Trigonal NaLuPoTe from first principles

This crystal was built from NaLuPo2 (R-3m; itself a constructed crystal) by making a 3 + 3 superlattice of Po and Te (0001) planes ({111} on the underlying cubic axes).

Method
r2SCAN: meta-GGA DFT (our DFT code), gave the structure
HSE06: hybrid DFT (our DFT code), at the r2SCAN geometry
PBEsol: plane-wave DFT (our DFT code), relaxed for itself

Computing times, on virtual CPUs of a shared AMD EPYC server
Method | k-points | One run
r2SCAN (our DFT code) | 7×7×1 | 77 s on 2 CPUs
PBEsol (our DFT code) | 7×7×1 | 82 s on 1 CPU
r2SCAN+D3(BJ)-ATM+SOC (our DFT code) | 7×7×1 | 90 s on 6 CPUs
HSE06 (our DFT code) | 4×4×1 | 91 s on 4 CPUs
DD-r2SCANH (our DFT code) | 4×4×1 | 90 s on 4 CPUs
One run is the wall time to compute the 12-atom cell from scratch, at fixed geometry with those k-points, plus any analysis of its bands, orbitals and charges, which differs between methods. One run of DD-r2SCANH (our DFT code) leaves out the run for its permittivity.

Spin-orbit coupling is left out of the properties listed below, though the crystal holds Te. Spin-orbit coupling splits the 6p bands of Po by 2 eV or more, so the gaps, masses and densities of states of a method without it are rough.

Structure
The crystal is trigonal, P3m1 (No. 156), with a = 4.400 Å, c = 22.786 Å. Its sites are Na 1a (0, 0, 0.0018), 1b (1/3, 2/3, 0.3351), 1c (2/3, 1/3, 0.6608); Lu 1c (2/3, 1/3, 0.1728), 1a (0, 0, 0.4982), 1b (1/3, 2/3, 0.8315); Te 1a (0, 0, 0.2466), 1b (1/3, 2/3, 0.5725), 1c (2/3, 1/3, 0.4240); Po 1c (2/3, 1/3, 0.9104), 1b (1/3, 2/3, 0.0936), 1a (0, 0, 0.7528).

Properties
Property | Method and value
Band gap (eV) | r2SCAN gives 1.20, HSE06 gives 1.50, PBEsol gives 0.66
Formation energy (eV/atom) | r2SCAN gives −1.359, PBEsol gives −1.096
Volume per atom (Å³) | r2SCAN gives 31.84, PBEsol gives 30.87
Bulk modulus (GPa) | PBEsol gives 31

In r2SCAN the gap is indirect; the valence edge is mainly Po p; the conduction edge is mainly Lu d. MS0 in the program VASP has no result, as its relaxation didn't settle in 14 steps.

Stability
At 0 K, r2SCAN finds a vibration that is very soft or unstable.